Relaxed point defects in Ga2Ti5N3 (R-3m)

Each is one defect in a periodic cell, named by the atoms that it adds and removes. Nearby atoms may have rearranged, and its site needn't be the most stable one. Unless it was free, the lattice is the bulk crystal's, which may come from another functional.

One N vacancy (Ga18N26Ti45), relaxed in r2SCAN:
89
Lattice="-2.9984 3.4622 15.6794 -7.4959 -4.3278 15.6794 -1.4992 -0.8656 31.3588" pbc="T T T"
Ti -2.997 -1.73 6.693
Ti -1.5 0.865 6.693
N -1.499 -0.866 7.842
Ga -3.008 -1.737 11.153
Ga -1.495 0.864 11.159
Ti -4.497 -2.596 13.325
Ti -2.999 -0.002 13.3
N -5.993 -3.46 14.434
N -4.497 -0.869 14.434
N -1.501 -0.866 14.449
N -2.991 1.727 14.435
Ti -1.55 0.895 15.619
Ti -7.486 -4.322 15.698
Ti -2.986 -1.724 15.689
Ti -4.497 0.853 15.697
N -4.498 -2.597 16.92
N -2.996 -0.006 16.918
Ti -2.974 1.717 18.031
Ti -5.985 -3.455 18.062
Ti -4.497 -0.88 18.063
Ti -1.524 -0.88 18.067
Ga -7.499 -4.33 20.199
Ga -6 -1.73 20.209
Ga -2.995 -1.729 20.21
Ga -4.497 0.868 20.199
Ti -5.999 -3.463 22.371
Ti -7.495 -0.867 22.366
Ti -4.498 -0.863 22.37
Ti -1.5 -0.866 22.366
Ti -2.999 1.731 22.373
N -7.496 -2.597 23.52
N -4.498 -2.597 23.516
N -5.996 -0.001 23.52
N -2.999 0.001 23.52
Ti -7.496 -4.328 24.672
Ti -5.997 -1.731 24.673
Ti -2.998 -1.731 24.669
Ti -4.497 0.866 24.675
Ga -6.003 -3.466 26.839
Ga -7.495 -0.854 26.833
Ga -4.487 -0.871 26.834
Ga -1.509 -0.871 26.834
Ga -2.997 1.736 26.839
Ti -7.496 -4.328 29.019
Ti -8.994 -1.729 28.98
Ti -5.998 -1.73 28.98
Ti -2.998 -1.731 28.99
Ti -4.5 0.866 28.98
N -7.496 -2.594 30.128
N -4.505 -2.601 30.114
N -6 0.002 30.113
N -2.998 0.008 30.114
Ti -5.946 -3.433 31.299
Ti -2.998 1.672 31.299
Ti -7.495 -0.88 31.369
Ti -4.509 -0.859 31.377
N -8.988 -1.731 32.597
N -6.003 -1.731 32.597
N -2.999 -1.731 32.615
N -4.502 0.871 32.598
Ti -7.496 -2.57 33.746
Ti -4.523 -2.611 33.71
Ti -6.009 0.007 33.743
Ti -2.998 0.029 33.71
Ga -8.982 -3.47 35.885
Ga -6.01 -3.47 35.885
Ga -7.497 -0.869 35.888
Ga -4.495 -0.867 35.879
Ti -7.497 -2.595 38.045
Ti -5.994 -0.002 38.05
N -7.497 -4.328 39.196
N -8.995 -1.731 39.2
N -5.997 -1.73 39.2
N -4.497 0.865 39.2
Ti -5.997 -3.463 40.344
Ti -8.995 -3.462 40.352
Ti -7.496 -0.866 40.352
Ti -4.497 -0.866 40.354
Ga -7.485 -2.602 42.512
Ga -5.996 0.011 42.513
Ti -8.993 -3.462 44.659
Ti -7.495 -0.867 44.659
N -8.993 -1.732 45.807
Ti -7.508 -2.589 47.048
N -8.992 -3.456 48.277
N -7.499 -0.872 48.277
Ti -8.972 -1.744 49.426
Ga -10.495 -2.581 51.564
Ti -10.494 -2.597 56.031
